Relaxed surfaces of SSb4Y5 (C2/m)

Miller indices refer to the conventional cell with roughly a = 14.3 Å, b = 4.3 Å, c = 10.5 Å, beta = 119.5°. A slab's termination, or an adsorbate's site, needn't be the most stable one. Unless it was free, the lattice is the bulk crystal's, which may come from another functional.

A (31-2) slab (4 S, 16 Sb and 20 Y atoms), relaxed in r2SCAN:
40
Lattice="9.6169 0 0 -0.0051 9.6202 0 0 0 24.595" pbc="T T F"
Sb 5.795 1.908 7.529
Sb 1.86 3.861 7.541
Sb 3.844 7.741 7.485
Sb 7.726 5.757 7.598
Y 4.805 4.817 7.822
S 9.607 0.046 7.92
Y 2.799 0.97 7.872
Y 0.938 6.833 7.89
Y 6.826 8.674 7.868
Y 8.659 2.834 8.056
Y 9.605 0.101 10.735
Y 5.859 1.939 10.708
Y 1.833 3.854 10.73
Y 3.845 7.701 10.696
Sb 2.905 0.996 10.827
S 8.65 2.903 10.812
Sb 4.793 4.793 10.807
Y 7.7 5.69 10.824
Sb 0.925 6.771 10.842
Sb 6.757 8.632 10.816
Sb 9.585 0.039 13.779
Sb 5.8 1.899 13.753
Y 8.642 2.98 13.771
Sb 1.932 3.877 13.788
S 7.692 5.767 13.783
Sb 3.821 7.674 13.768
Y 2.88 0.969 13.899
Y 4.892 4.817 13.865
Y 0.866 6.732 13.887
Y 6.737 8.57 13.86
Y 7.683 5.836 16.539
Y 5.787 1.837 16.705
Y 3.927 7.701 16.723
S 6.735 8.625 16.675
Y 9.511 9.617 16.727
Y 1.92 3.854 16.773
Sb 8.616 2.914 16.997
Sb 2.881 0.93 17.11
Sb 4.865 4.81 17.054
Sb 0.93 6.763 17.066

A (101) slab (4 S, 16 Sb and 20 Y atoms), relaxed in r2SCAN:
40
Lattice="4.3057 0 0 0 21.4996 0 0 0 24.6147" pbc="T T F"
Sb 2.153 19.202 7.464
Sb 2.153 2.143 7.561
Sb 2.153 6.534 7.619
Sb 2.153 10.833 7.617
Y 0 4.32 7.846
Y 0 21.461 7.784
S 2.153 15.003 7.864
Y 0 17.059 7.893
Y 0 12.975 7.975
Y 0 8.659 8.051
Y 2.153 15 10.728
Y 2.153 19.348 10.656
Sb 0 0.029 10.784
Y 2.153 2.194 10.786
Sb 0 4.376 10.83
Y 2.153 6.576 10.751
S 0 8.61 10.827
Y 2.153 10.623 10.781
Sb 0 17.169 10.818
Sb 0 12.818 10.896
Sb 2.153 19.436 13.719
Y 0 0.131 13.834
S 2.153 2.145 13.788
Sb 2.153 6.379 13.785
Y 0 8.56 13.829
Sb 2.153 10.726 13.83
Sb 2.153 15.085 13.797
Y 0 4.179 13.864
Y 0 17.254 13.887
Y 0 12.906 13.959
Y 2.153 2.095 16.564
Y 2.153 19.279 16.64
Y 2.153 15.195 16.721
Y 2.153 6.435 16.768
Y 2.153 10.793 16.83
S 0 17.25 16.751
Sb 0 4.22 16.996
Sb 0 21.421 16.997
Sb 0 8.612 17.054
Sb 0 13.052 17.15
